Relaxed point defects in Be2Si2AsP3 (C2)

Each is one defect in a periodic cell, named by the atoms that it adds and removes. Nearby atoms may have rearranged, and its site needn't be the most stable one. Unless it was free, the lattice is the bulk crystal's, which may come from another functional.

Ga in place of one Si atom (As6Be12GaP18Si11, charge +1), loosely relaxed in r2SCAN:
48
Lattice="3.4528 -7.7514 4.6258 3.4528 7.7514 4.6258 -4.6133 0 9.262" pbc="T T T"
P 1.557 3.363 3.267
P 1.082 -1.286 3.504
Be -0.566 0.01 4.026
As 3.412 6.493 4.619
As 3.523 1.28 4.768
Be 1.652 -2.548 5.178
Be 1.732 2.501 5.259
P 0.023 1.245 5.727
Ga 3.642 -5.243 6.178
Si 4.034 5.103 6.388
Si 4.094 -0.129 6.485
P 2.309 -1.427 6.929
P 2.3 3.772 6.913
P 2.126 -6.678 6.964
Si 0.493 -5.28 7.475
Si 0.589 -0.047 7.49
Si 0.566 5.086 7.488
P -1.134 -1.328 8.161
P 4.578 1.257 8.183
P -1.186 3.846 8.161
Be -2.927 -0.182 8.397
Be 2.915 2.602 8.638
Be 2.677 -2.498 8.718
As 1.118 -3.889 9.254
As 1.138 1.371 9.256
As 1.146 6.512 9.255
Be 5.064 -0.038 9.847
Be -0.644 -2.581 9.869
Be -0.58 2.673 9.881
P 3.435 -1.372 10.347
P 3.51 3.832 10.343
P -2.232 1.731 10.915
Si 1.74 -5.245 11.047
Si 1.687 -0.056 11.019
Si 1.803 5.118 11.006
P -0.024 -6.534 11.561
P -0.041 -1.367 11.55
P 0.137 3.785 11.57
Si -1.775 -5.206 12.084
Si -1.628 5.048 12.058
Si -1.738 -0.034 12.239
P 2.216 1.227 12.795
Be 0.618 -2.559 13.246
Be 0.595 2.566 13.29
As -1.218 -3.703 13.738
Be 2.821 -0.023 14.483
P 1.147 3.834 14.947
P 1.193 -1.369 14.994

Ga in place of one Si atom (As16Be32GaP48Si31, charge -1), relaxed in r2SCAN:
128
Lattice="-13.8254 0 4.6414 -9.2122 -10.3352 -4.6206 9.2122 -10.3352 4.6206" pbc="T T T"
Be -11.017 -10.335 -4.003
Ga -8.626 -7.826 -2.844
P -10.406 -9.197 -2.298
P -4.612 -6.57 -2.311
Si -6.322 -10.403 -1.798
Si -12.089 -7.858 -1.762
Si -6.351 -5.241 -1.736
P -2.339 -14.245 -1.109
P -8.082 -11.655 -1.104
P -13.865 -9.078 -1.088
P -2.328 -9.08 -1.101
P -2.328 -3.91 -1.105
P -8.077 -6.458 -1.044
Be -3.987 -12.921 -0.602
Be -9.765 -10.337 -0.602
Be -3.995 -7.753 -0.601
As -5.758 -14.157 0.014
As -11.521 -11.576 0.02
As -0.002 -11.577 0.007
As -17.27 -8.989 0.021
As -5.769 -8.99 -0.001
As -11.52 -6.412 0.002
As -0.005 -6.408 0.004
As -5.746 -3.811 0.013
As -0.01 -1.227 0.009
Be -7.541 -18.086 0.609
Be -13.303 -15.504 0.612
Be -1.777 -15.504 0.577
Be -19.06 -12.916 0.62
Be -7.541 -12.913 0.599
Be -13.303 -10.334 0.608
Be -1.782 -10.337 0.601
Be -19.056 -7.775 0.62
Be -7.535 -7.724 0.609
Be -13.296 -5.173 0.609
Be -1.782 -5.163 0.6
Be -7.538 -2.587 0.604
P -3.421 -16.847 1.113
P -9.188 -14.252 1.115
P -14.944 -11.674 1.12
P -3.428 -11.676 1.11
P -20.658 -9.126 1.097
P -9.182 -9.083 1.106
P -14.953 -6.503 1.117
P -3.425 -6.505 1.109
P -9.189 -3.918 1.114
P -3.443 -1.344 1.106
Si -5.168 -15.583 1.775
Si -10.944 -12.989 1.779
Si 0.584 -13 1.769
Si -16.693 -10.408 1.788
Si -5.178 -10.402 1.764
Si -10.933 -7.82 1.77
Si 0.583 -7.822 1.771
Si -16.706 -5.242 1.793
Si -5.174 -5.234 1.777
Si -10.924 -2.655 1.788
Si 0.582 -2.643 1.772
Si -5.182 -0.071 1.781
P -6.91 -16.903 2.32
P -12.665 -14.319 2.32
P -1.149 -14.331 2.305
P -18.415 -11.747 2.336
P -6.909 -11.736 2.317
P -12.665 -9.153 2.321
P -1.151 -9.152 2.313
P -6.901 -6.567 2.327
P -12.665 -3.985 2.319
P -1.146 -3.985 2.312
P -6.914 -1.405 2.317
Si -8.649 -15.577 2.868
Si -14.403 -12.995 2.873
Si -2.874 -12.996 2.862
Si -8.646 -10.404 2.859
Si 2.878 -10.411 2.859
Si -14.402 -7.824 2.867
Si -2.888 -7.821 2.865
Si -8.641 -5.241 2.863
Si 2.881 -5.235 2.855
Si -2.882 -2.652 2.86
Si -14.395 -2.65 2.878
Si -8.643 -0.069 2.87
P -10.399 -16.835 3.541
P -4.635 -14.25 3.526
P -10.395 -11.668 3.534
P 1.121 -11.668 3.52
P -4.641 -9.083 3.525
P 6.891 -9.075 3.52
P -10.399 -6.499 3.529
P 1.127 -6.496 3.522
P -4.633 -3.913 3.531
P -10.395 -1.332 3.533
Be -6.301 -18.091 4.031
Be -12.073 -15.505 4.03
Be -0.525 -15.502 4.031
Be -6.297 -12.92 4.031
Be 5.223 -12.92 4.024
Be -12.058 -10.338 4.036
Be -0.539 -10.338 4.027
Be 5.226 -7.754 4.023
Be -6.299 -7.749 4.03
Be -12.058 -5.168 4.035
Be -0.537 -5.168 4.027
Be -6.298 -2.586 4.032
Be -12.043 -0.002 4.042
As -13.839 -16.71 4.617
As -8.069 -14.158 4.642
As -2.31 -11.576 4.64
As -8.068 -8.991 4.636
As 3.449 -8.991 4.631
As -2.307 -6.407 4.639
As -8.074 -3.822 4.638
Be -9.852 -12.922 5.242
Be -4.088 -10.329 5.235
Be -9.847 -7.751 5.233
P -5.735 -11.671 5.74
P -11.494 -9.09 5.746
P 0.022 -9.087 5.734
P -5.741 -6.507 5.725
P -11.498 -3.919 5.744
P -11.494 -14.266 5.75
Si -7.478 -10.395 6.414
Si -1.729 -7.824 6.412
Si -7.483 -5.239 6.402
P -9.209 -11.736 6.949
P -3.462 -9.149 6.948
P -9.216 -6.573 6.948
Si -5.185 -7.79 7.501

Rh in place of one Si atom (As6Be12P18RhSi11, charge -1), loosely relaxed in r2SCAN:
48
Lattice="3.4528 -7.7514 4.6258 3.4528 7.7514 4.6258 -4.6133 0 9.262" pbc="T T T"
P 1.146 -1.356 3.536
Be -0.506 0.02 3.982
As 3.479 -3.906 4.764
Be 1.633 2.624 5.191
Be 1.692 -2.619 5.251
P 0.007 1.257 5.729
Si 4.011 -0.046 6.354
Si 4.03 5.097 6.403
Rh 4.281 -5.276 6.556
P 2.394 -6.505 6.885
P 2.294 -1.382 6.938
P 2.297 3.763 6.94
Si 0.616 -5.245 7.479
Si 0.553 -0.076 7.469
Si 0.565 5.099 7.485
P -1.152 -1.41 8.112
P 4.579 1.243 8.13
P 4.44 -3.752 8.24
P -1.179 3.82 8.155
Be -2.785 -0.11 8.564
Be 2.925 2.561 8.642
Be 2.879 -2.442 8.731
As 1.148 6.519 9.244
As 1.152 -3.809 9.262
As 1.136 1.322 9.263
Be -0.631 -2.609 9.87
Be 5.163 0.042 9.865
Be -0.673 2.545 9.855
P -2.278 1.08 10.204
P 3.469 3.809 10.347
P 3.478 -1.258 10.415
Si 1.712 -5.238 11.02
Si 1.707 5.053 10.993
Si 1.712 -0.058 11.069
P -0.004 -6.584 11.562
P 0.01 -1.451 11.603
P -0.069 3.763 11.564
Si -1.738 -0.101 12.036
Si -1.717 -5.238 12.168
Si -1.811 5.114 12.15
P 2.266 1.288 12.791
Be 0.613 -2.624 13.329
Be 0.596 2.603 13.281
As -1.203 1.358 13.824
As -1.141 6.521 13.89
Be 2.812 0.011 14.472
P 1.157 -1.323 14.986
P 1.162 3.826 15.019

Rh in place of one Si atom (As6Be12P18RhSi11, charge +1), loosely relaxed in r2SCAN:
48
Lattice="3.4528 -7.7514 4.6258 3.4528 7.7514 4.6258 -4.6133 0 9.262" pbc="T T T"
P 1.139 -1.359 3.537
P 1.122 3.815 3.514
Be -0.504 -0.009 4.048
As 3.455 1.343 4.634
As 3.457 6.506 4.645
As 3.468 -3.838 4.675
Be 1.668 2.554 5.225
Be 1.665 -2.582 5.278
P 0.016 1.238 5.752
Rh 4.07 -5.327 6.417
Si 4.036 -0.066 6.406
Si 4.034 5.081 6.406
P 2.298 3.751 6.938
P 2.27 -6.604 6.968
P 2.31 -1.403 6.96
Si 0.549 -5.239 7.503
Si 0.564 -0.078 7.502
Si 0.578 5.089 7.493
P -1.167 -1.353 8.177
P 4.568 1.249 8.17
P -1.174 3.824 8.165
Be 2.899 -2.589 8.659
Be -2.834 -0.008 8.658
Be 2.919 2.588 8.661
As 1.143 -3.835 9.272
As 1.146 1.32 9.278
As 1.139 6.513 9.26
Be 5.131 -0.004 9.846
Be -0.635 -2.601 9.879
Be -0.607 2.613 9.868
P -2.198 1.203 10.348
P 3.481 -1.351 10.364
P 3.475 3.829 10.369
Si 1.719 -5.25 11.042
Si 1.724 -0.09 11.044
Si 1.724 5.101 11.036
P -0.005 -6.581 11.59
P 0.006 -1.45 11.594
P -0.004 3.76 11.583
Si -1.742 -5.252 12.135
Si -1.711 -0.096 12.141
Si -1.73 5.102 12.118
P 2.257 1.232 12.793
Be 0.651 -2.587 13.32
Be 0.615 2.582 13.295
Be 2.829 0.006 14.495
P 1.175 -1.33 15
P 1.167 3.823 15.005

Rh in place of one Si atom (As6Be12P18RhSi11, charge -3, atomic moments summing to 1.2 μB), loosely relaxed in r2SCAN:
48
Lattice="3.4528 -7.7514 4.6258 3.4528 7.7514 4.6258 -4.6133 0 9.262" pbc="T T T"
P 1.133 -1.323 3.521
Be -0.543 0.029 3.969
As 3.388 1.346 4.575
As 3.48 -3.883 4.722
Be 1.703 -2.616 5.201
Be 1.639 2.635 5.211
P 0.008 1.258 5.724
Si 4.02 -0.052 6.365
Si 4.032 5.121 6.396
Rh 4.285 -5.286 6.562
P 2.349 -6.521 6.906
P 2.294 -1.396 6.927
P 2.317 3.774 6.963
Si 0.602 -5.308 7.478
Si 0.568 -0.073 7.468
Si 0.56 5.092 7.486
P -1.155 -1.389 8.111
P 4.604 1.251 8.132
P -1.175 3.816 8.165
P 4.485 -3.782 8.276
Be -2.778 -0.062 8.6
Be 2.968 2.569 8.648
Be 2.881 -2.495 8.709
As 1.132 -3.829 9.246
As 1.189 1.334 9.246
As 1.137 6.507 9.26
Be -0.631 -2.605 9.862
Be 5.143 0.035 9.89
Be -0.634 2.533 9.856
P -2.198 1.122 10.221
P 3.457 -1.291 10.398
P 3.478 3.8 10.362
Si 1.714 -5.236 11.02
Si 1.708 5.039 11.004
Si 1.705 -0.067 11.06
P -0.011 -6.567 11.565
P 0.013 -1.445 11.595
P -0.073 3.763 11.566
Si -1.745 -0.07 12.012
Si -1.716 -5.184 12.162
Si -1.832 5.091 12.181
P 2.221 1.279 12.801
Be 0.594 -2.623 13.305
Be 0.556 2.588 13.28
As -1.126 6.549 13.885
Be 2.795 0.007 14.484
P 1.153 -1.343 15
P 1.144 3.827 14.982

Rh in place of one Si atom (As6Be12P18RhSi11, charge -2, atomic moments summing to 1.9 μB), loosely relaxed in r2SCAN:
48
Lattice="3.4528 -7.7514 4.6258 3.4528 7.7514 4.6258 -4.6133 0 9.262" pbc="T T T"
P 1.122 -1.306 3.51
P 1.133 3.87 3.583
Be -0.55 0.017 4
As 3.449 -3.807 4.62
As 3.421 1.337 4.613
Be 1.683 -2.579 5.195
Be 1.676 2.616 5.234
P 0.021 1.257 5.73
Rh 4.075 -5.283 6.442
Si 4.03 -0.062 6.387
Si 4.032 5.12 6.391
P 2.243 -6.605 6.938
P 2.305 -1.409 6.932
P 2.317 3.776 6.965
Si 0.562 -5.298 7.484
Si 0.58 -0.072 7.476
Si 0.564 5.091 7.491
P -1.163 -1.349 8.139
P 4.597 1.255 8.144
P -1.172 3.816 8.166
Be 2.921 -2.59 8.658
Be -2.793 0.007 8.666
Be 2.96 2.585 8.657
As 1.14 -3.844 9.241
As 1.188 1.339 9.247
As 1.136 6.504 9.271
Be -0.625 -2.601 9.855
Be 5.11 -0.003 9.869
Be -0.603 2.559 9.863
P -2.199 1.214 10.327
P 3.45 -1.349 10.364
P 3.483 3.824 10.371
Si 1.719 -5.242 11.026
Si 1.716 -0.076 11.038
Si 1.717 5.067 11.027
P -0.01 -6.563 11.579
P 0.016 -1.435 11.578
P -0.031 3.766 11.573
Si -1.731 -5.192 12.128
Si -1.722 -0.069 12.06
Si -1.769 5.1 12.17
P 2.221 1.254 12.798
Be 0.616 -2.598 13.286
Be 0.57 2.58 13.282
As -1.133 6.555 13.894
Be 2.806 0 14.495
P 1.163 -1.343 15.005
P 1.147 3.834 14.967

Rh in place of one Si atom (As6Be12P18RhSi11, atomic moments summing to 0.6 μB), loosely relaxed in r2SCAN:
48
Lattice="3.4528 -7.7514 4.6258 3.4528 7.7514 4.6258 -4.6133 0 9.262" pbc="T T T"
P 1.145 -1.362 3.541
Be -0.503 -0.001 4.02
As 3.437 1.346 4.608
As 3.47 -3.871 4.708
Be 1.659 2.582 5.223
Be 1.679 -2.602 5.269
P 0.016 1.24 5.746
Si 4.026 -0.064 6.386
Si 4.031 5.086 6.41
Rh 4.154 -5.292 6.489
P 2.321 -6.573 6.926
P 2.304 -1.399 6.955
P 2.301 3.753 6.951
Si 0.583 -5.247 7.494
Si 0.56 -0.084 7.493
Si 0.574 5.09 7.496
P 4.527 -3.836 8.215
P -1.162 -1.383 8.153
P 4.574 1.239 8.154
P -1.173 3.817 8.166
Be -2.808 -0.057 8.62
Be 2.891 -2.527 8.701
Be 2.923 2.568 8.66
As 1.15 -3.83 9.271
As 1.14 1.317 9.278
As 1.147 6.511 9.259
Be -0.63 -2.611 9.88
Be 5.142 0.005 9.856
Be -0.64 2.579 9.871
P -2.237 1.138 10.286
P 3.478 -1.314 10.394
P 3.475 3.817 10.363
Si 1.72 -5.249 11.036
Si 1.719 5.073 11.023
Si 1.718 -0.081 11.062
P -0.001 -6.587 11.579
P 0.007 -1.455 11.605
P -0.032 3.759 11.582
Si -1.722 -0.101 12.101
Si -1.761 5.11 12.14
Si -1.73 -5.253 12.152
P 2.264 1.255 12.796
Be 0.636 -2.61 13.329
Be 0.609 2.587 13.294
As -1.144 6.514 13.904
Be 2.824 0.002 14.488
P 1.17 -1.331 14.998
P 1.164 3.82 15.017

Sn in place of one As atom (As5Be12P18Si12Sn, charge -1), loosely relaxed in r2SCAN:
48
Lattice="3.4528 -7.7514 4.6258 3.4528 7.7514 4.6258 -4.6133 0 9.262" pbc="T T T"
P 1.098 -1.31 3.505
P 1.135 3.813 3.565
Be -0.556 -0.001 4.027
Be 1.697 2.574 5.246
Be 1.544 -2.503 5.255
P 0.019 1.252 5.734
Si 4.049 -5.283 6.442
Si 4.012 -0.105 6.391
Si 4.051 5.087 6.383
P 2.261 -1.407 6.944
P 2.336 3.759 6.939
P 2.287 -6.595 6.958
Si 0.574 -5.242 7.47
Si 0.566 -0.057 7.499
Si 0.595 5.072 7.469
P 4.568 1.216 8.122
P -1.156 3.839 8.143
P -1.182 -1.341 8.154
Be 2.92 -2.6 8.646
Be 2.942 2.581 8.648
Be -2.836 -0.007 8.653
As 1.148 -3.835 9.251
As 1.148 1.377 9.251
As 1.145 6.482 9.252
Be 5.131 -0.007 9.849
Be -0.625 -2.602 9.854
Be -0.647 2.579 9.854
P 3.475 -1.341 10.35
P -2.275 1.216 10.383
P 3.451 3.841 10.359
Si 1.716 -5.243 11.033
Si 1.727 -0.057 11.003
Si 1.696 5.072 11.033
P 0.006 -6.597 11.545
P 0.034 -1.408 11.559
P -0.043 3.759 11.564
Si -1.756 -5.282 12.061
Si -1.72 -0.106 12.112
Si -1.757 5.089 12.121
P 2.274 1.252 12.769
Be 0.751 -2.502 13.246
Be 0.596 2.574 13.254
Sn -1.159 -3.72 13.882
As -1.161 1.315 13.882
As -1.159 6.507 13.884
Be 2.85 -0.002 14.474
P 1.159 3.811 14.937
P 1.197 -1.31 14.998

Sn in place of one As atom (As15Be32P48Si32Sn, charge +1), relaxed in r2SCAN:
128
Lattice="-13.8254 0 4.6414 -9.2122 -10.3352 -4.6206 9.2122 -10.3352 4.6206" pbc="T T T"
Si -8.504 -7.884 -2.73
P -10.349 -9.166 -2.316
Si -12.066 -7.818 -1.756
Si -6.309 -10.438 -1.745
Si -6.317 -5.269 -1.718
P -2.386 -14.189 -1.141
P -8.084 -11.677 -1.094
P -13.835 -9.066 -1.105
P -2.329 -9.082 -1.101
P -2.327 -3.917 -1.097
P -8.063 -6.507 -1.016
Be -4.023 -12.892 -0.606
Be -9.729 -10.346 -0.58
Be -3.991 -7.764 -0.589
Be -9.749 -5.171 -0.583
As -5.771 -14.158 0.006
As -11.539 -11.577 0.009
As -0.011 -11.555 0.008
As -17.269 -8.989 0.014
As -5.763 -9 0.018
As -11.517 -6.4 0.019
As -0.003 -6.405 0.005
As -5.754 -3.815 0.022
As 0.004 -1.243 0.001
Sn -0.181 -16.734 0.086
Be -7.534 -18.08 0.601
Be -1.92 -15.258 0.64
Be -7.547 -12.928 0.611
Be -13.301 -10.317 0.607
Be -1.799 -10.328 0.609
Be -19.046 -7.772 0.637
Be -13.301 -5.165 0.614
Be -1.784 -5.173 0.603
Be -7.542 -2.581 0.609
Be -7.525 -7.762 0.65
P -3.405 -16.841 1.093
P -9.198 -14.277 1.116
P -14.944 -11.66 1.107
P -3.441 -11.67 1.116
P -20.656 -9.141 1.149
P -9.189 -9.097 1.12
P -14.944 -6.504 1.12
P -3.431 -6.508 1.109
P -9.188 -3.914 1.114
P -3.421 -1.329 1.097
P 2.284 -14.278 1.157
Si -5.17 -15.56 1.771
Si -10.931 -12.997 1.778
Si 0.549 -12.955 1.787
Si -16.694 -10.401 1.788
Si -5.183 -10.408 1.785
Si -10.933 -7.822 1.783
Si 0.578 -7.824 1.77
Si -16.69 -5.245 1.799
Si -5.176 -5.244 1.781
Si -10.936 -2.651 1.785
Si 0.589 -2.659 1.768
Si -5.167 -0.067 1.774
P -6.899 -16.911 2.315
P -12.724 -14.336 2.306
P -6.916 -11.75 2.318
P 4.589 -11.758 2.307
P -18.416 -11.744 2.324
P -12.667 -9.151 2.32
P -1.154 -9.154 2.316
P -18.42 -6.583 2.333
P -6.91 -6.567 2.322
P -12.665 -3.988 2.324
P -1.144 -3.99 2.309
P -6.902 -1.399 2.314
P -1.178 -14.274 2.36
Si -2.878 -2.659 2.844
Si -8.631 -15.578 2.872
Si -14.43 -12.957 2.88
Si -2.903 -12.954 2.893
Si -8.647 -10.421 2.868
Si 2.876 -10.401 2.855
Si -14.401 -7.823 2.875
Si -2.891 -7.83 2.859
Si -8.641 -5.237 2.863
Si 2.878 -5.245 2.852
Si -14.4 -2.662 2.871
Si -8.638 -0.073 2.866
P -10.41 -16.862 3.543
P -4.64 -14.25 3.533
P -10.411 -11.679 3.535
P 1.124 -11.652 3.535
P -4.646 -9.083 3.529
P 6.878 -9.101 3.487
P -10.392 -6.497 3.532
P 1.124 -6.499 3.519
P -4.634 -3.906 3.522
P -10.388 -1.332 3.537
Be -6.289 -18.083 4.031
Be -11.781 -15.274 3.954
Be -6.306 -12.927 4.031
Be 5.224 -12.923 4.02
Be -12.062 -10.332 4.032
Be -0.544 -10.327 4.032
Be -6.322 -7.762 4.003
Be 5.236 -7.757 4.003
Be -12.056 -5.173 4.035
Be -0.543 -5.18 4.017
Be -6.298 -2.583 4.027
Be -12.054 -0.014 4.038
As -8.083 -9.004 4.637
As 3.46 -8.984 4.629
As -2.315 -6.409 4.63
As -8.071 -3.817 4.635
As -8.079 -14.169 4.651
As -2.315 -11.556 4.653
Be -9.849 -12.925 5.23
Be -4.093 -10.349 5.217
Be 7.444 -10.335 5.202
Be -9.854 -7.755 5.231
Be -4.108 -5.192 5.2
Be -9.849 -2.587 5.238
P -5.741 -11.685 5.735
P -11.499 -9.089 5.741
P 0.037 -9.08 5.736
P -5.762 -6.516 5.672
P -11.492 -3.927 5.742
Si -7.501 -10.434 6.39
Si -1.736 -7.841 6.38
Si -7.493 -5.246 6.392
P -3.44 -9.203 6.912
P -9.217 -6.577 6.942
Si -5.191 -7.887 7.362

Sn in place of one As atom (As15Be32P48Si32Sn, atomic moments summing to 0.6 μB), relaxed in r2SCAN:
128
Lattice="-13.8254 0 4.6414 -9.2122 -10.3352 -4.6206 9.2122 -10.3352 4.6206" pbc="T T T"
Si -8.564 -7.878 -2.768
P -10.354 -9.182 -2.292
P -4.6 -6.582 -2.306
Si -6.32 -10.434 -1.757
Si -12.07 -7.823 -1.765
Si -6.33 -5.257 -1.742
P -2.364 -14.207 -1.132
P -8.082 -11.683 -1.089
P -13.836 -9.075 -1.103
P -2.328 -9.086 -1.101
P -2.325 -3.92 -1.1
P -8.063 -6.52 -1.037
Be -4.009 -12.906 -0.605
Be -9.743 -10.353 -0.584
Be -3.99 -7.763 -0.591
Be -9.74 -5.182 -0.592
Sn -0.065 -16.674 0.032
As -5.761 -14.166 0.011
As -11.525 -11.574 0.006
As -0.004 -11.572 0.002
As -17.274 -8.991 0.016
As -5.756 -9.008 0.014
As -11.514 -6.409 0.017
As 0 -6.412 0.004
As -5.758 -3.819 0.012
As 0.001 -1.253 0.004
Be -7.535 -18.088 0.605
Be -1.909 -15.327 0.637
Be -7.543 -12.935 0.613
Be -13.297 -10.326 0.604
Be -1.784 -10.336 0.605
Be -19.06 -7.768 0.63
Be -7.522 -7.761 0.636
Be -13.297 -5.172 0.611
Be -1.781 -5.175 0.601
Be -7.541 -2.584 0.609
Be -1.771 -0.002 0.596
P -3.409 -16.836 1.097
P -9.193 -14.272 1.119
P -14.943 -11.661 1.108
P -3.425 -11.677 1.112
P -20.68 -9.128 1.143
P -9.179 -9.099 1.117
P -14.945 -6.507 1.119
P -3.428 -6.509 1.113
P -9.186 -3.923 1.112
P -3.422 -1.338 1.102
Si -5.171 -15.586 1.775
Si -10.934 -12.989 1.771
Si 0.568 -12.979 1.782
Si -16.694 -10.407 1.786
Si -5.175 -10.419 1.78
Si -10.929 -7.833 1.78
Si 0.583 -7.828 1.773
Si -16.696 -5.247 1.793
Si -5.178 -5.243 1.774
Si -10.937 -2.659 1.783
Si 0.588 -2.663 1.776
Si -5.169 -0.072 1.773
P -6.907 -16.911 2.319
P -12.68 -14.315 2.301
P -1.168 -14.297 2.342
P -18.419 -11.747 2.329
P -6.912 -11.748 2.32
P 4.6 -11.748 2.308
P -12.667 -9.155 2.321
P -1.15 -9.157 2.316
P -6.907 -6.572 2.32
P -12.666 -3.994 2.325
P -1.148 -3.993 2.31
P -6.904 -1.401 2.318
Si -8.645 -15.592 2.871
Si -14.412 -12.978 2.864
Si -2.889 -12.976 2.884
Si -8.648 -10.423 2.867
Si 2.875 -10.407 2.855
Si -14.402 -7.828 2.871
Si -2.889 -7.835 2.862
Si -8.641 -5.243 2.865
Si 2.883 -5.246 2.854
Si -14.4 -2.662 2.866
Si -2.88 -2.661 2.853
Si -8.641 -0.075 2.865
P -10.411 -16.852 3.542
P -4.636 -14.259 3.528
P -10.405 -11.678 3.535
P 1.121 -11.661 3.531
P -4.644 -9.092 3.529
P 6.881 -9.109 3.494
P -10.393 -6.504 3.528
P 1.128 -6.502 3.522
P -4.633 -3.918 3.523
P -10.389 -1.339 3.536
Be -6.29 -18.09 4.03
Be -11.895 -15.345 3.988
Be -6.301 -12.935 4.03
Be 5.224 -12.925 4.019
Be -12.059 -10.337 4.034
Be -0.541 -10.332 4.035
Be -6.313 -7.761 4.008
Be 5.239 -7.759 4.01
Be -12.054 -5.176 4.037
Be -0.537 -5.177 4.023
Be -6.293 -2.587 4.028
Be -12.056 -0.014 4.036
As -8.075 -14.171 4.643
As -2.313 -11.564 4.647
As -8.074 -9.007 4.634
As 3.46 -8.989 4.627
As -2.31 -6.41 4.629
As -8.064 -3.824 4.634
Be -9.842 -12.918 5.242
Be -4.088 -10.353 5.221
Be -9.846 -7.758 5.231
Be -4.1 -5.186 5.217
Be -9.843 -2.591 5.239
P -5.74 -11.684 5.733
P -11.495 -9.09 5.742
P 0.028 -9.081 5.739
P -5.755 -6.522 5.682
P -11.491 -3.927 5.744
P -11.494 -14.242 5.779
Si -7.494 -10.428 6.4
Si -1.74 -7.836 6.395
Si -7.484 -5.247 6.396
P -3.448 -9.2 6.916
P -9.213 -6.58 6.943
Si -5.198 -7.878 7.401

Sn in place of one As atom (As15Be32P48Si32Sn, charge +2, atomic moments summing to 0.6 μB), loosely relaxed in r2SCAN:
128
Lattice="-13.8254 0 4.6414 -9.2122 -10.3352 -4.6206 9.2122 -10.3352 4.6206" pbc="T T T"
Si -8.54 -7.88 -2.699
P -10.369 -9.168 -2.317
Si -6.312 -10.437 -1.739
Si -12.079 -7.816 -1.746
Si -6.311 -5.258 -1.72
P -2.343 -14.228 -1.152
P -8.085 -11.682 -1.097
P -13.844 -9.071 -1.101
P -2.327 -9.081 -1.099
P -2.332 -3.913 -1.098
P -8.066 -6.496 -1.012
Be -4.009 -12.912 -0.585
Be -9.719 -10.35 -0.577
Be -3.984 -7.761 -0.59
Be -9.749 -5.172 -0.566
Sn -0.098 -16.689 0.029
As -5.765 -14.164 0.001
As -11.542 -11.572 0.002
As -0.006 -11.554 0.004
As -17.278 -8.989 0.02
As -5.759 -9 0.019
As -11.52 -6.399 0.023
As -0.004 -6.405 0.005
As -5.758 -3.809 0.024
As -0.002 -1.245 0.002
Be -7.54 -12.933 0.611
Be -13.3 -10.317 0.609
Be -1.79 -10.328 0.607
Be -19.052 -7.767 0.642
Be -13.304 -5.17 0.619
Be -1.781 -5.172 0.6
Be -7.543 -2.577 0.613
Be -1.96 -15.266 0.679
Be -7.52 -7.769 0.656
P -3.407 -16.846 1.09
P -9.195 -14.276 1.109
P -14.946 -11.661 1.107
P -3.428 -11.676 1.113
P -20.682 -9.122 1.145
P -9.191 -9.095 1.113
P -14.948 -6.507 1.119
P -3.428 -6.508 1.107
P -9.188 -3.911 1.119
P -3.424 -1.332 1.1
P 2.304 -14.259 1.155
Si -5.179 -15.562 1.779
Si -10.915 -12.987 1.772
Si 0.562 -12.952 1.784
Si -16.691 -10.402 1.793
Si -5.177 -10.419 1.784
Si -10.934 -7.823 1.786
Si 0.58 -7.825 1.769
Si -16.689 -5.245 1.8
Si -5.17 -5.241 1.778
Si -10.939 -2.653 1.791
Si 0.585 -2.665 1.766
Si -5.17 -0.068 1.773
P -6.909 -16.915 2.316
P -12.706 -14.328 2.29
P -18.414 -11.752 2.325
P -6.915 -11.755 2.313
P 4.591 -11.753 2.306
P -12.669 -9.152 2.319
P -1.152 -9.157 2.314
P -18.422 -6.581 2.333
P -6.909 -6.564 2.317
P -12.67 -3.99 2.322
P -1.146 -3.995 2.309
P -6.904 -1.397 2.318
P -1.161 -14.284 2.359
Si 2.876 -5.248 2.847
Si -2.876 -2.663 2.845
Si -8.636 -15.573 2.874
Si -14.406 -12.959 2.872
Si -2.898 -12.962 2.895
Si -8.642 -10.422 2.863
Si 2.876 -10.399 2.853
Si -14.399 -7.822 2.876
Si -2.886 -7.832 2.855
Si -8.644 -5.239 2.866
Si -14.401 -2.664 2.871
Si -8.639 -0.073 2.871
P -10.422 -16.86 3.547
P -4.636 -14.253 3.534
P -10.409 -11.672 3.531
P 1.123 -11.651 3.536
P -4.641 -9.09 3.526
P 6.87 -9.107 3.487
P -10.396 -6.497 3.532
P 1.125 -6.504 3.522
P -4.635 -3.909 3.524
P -10.393 -1.328 3.54
Be -6.294 -18.087 4.035
Be -11.801 -15.264 3.966
Be -6.301 -12.928 4.032
Be 5.225 -12.92 4.02
Be -12.058 -10.328 4.032
Be -0.542 -10.327 4.033
Be -6.314 -7.773 3.991
Be 5.234 -7.76 3.998
Be -12.057 -5.172 4.036
Be -0.539 -5.183 4.016
Be -6.292 -2.584 4.028
Be -12.062 -0.012 4.042
As -8.083 -9.002 4.629
As 3.457 -8.983 4.628
As -2.313 -6.411 4.625
As -8.069 -3.816 4.631
As -8.08 -14.166 4.652
As -2.312 -11.559 4.654
Be -9.834 -12.91 5.228
Be -4.091 -10.354 5.218
Be 7.441 -10.342 5.201
Be -9.853 -7.757 5.228
Be 1.674 -7.751 5.223
Be -4.099 -5.194 5.197
Be -9.847 -2.589 5.238
P -5.741 -11.687 5.733
P -11.499 -9.088 5.739
P 0.029 -9.083 5.74
P -5.76 -6.525 5.654
P -11.492 -3.925 5.739
Si -7.498 -10.432 6.385
Si -1.739 -7.837 6.384
Si -7.49 -5.261 6.376
P -3.444 -9.2 6.915
P -9.219 -6.58 6.939
Si -5.207 -7.889 7.357
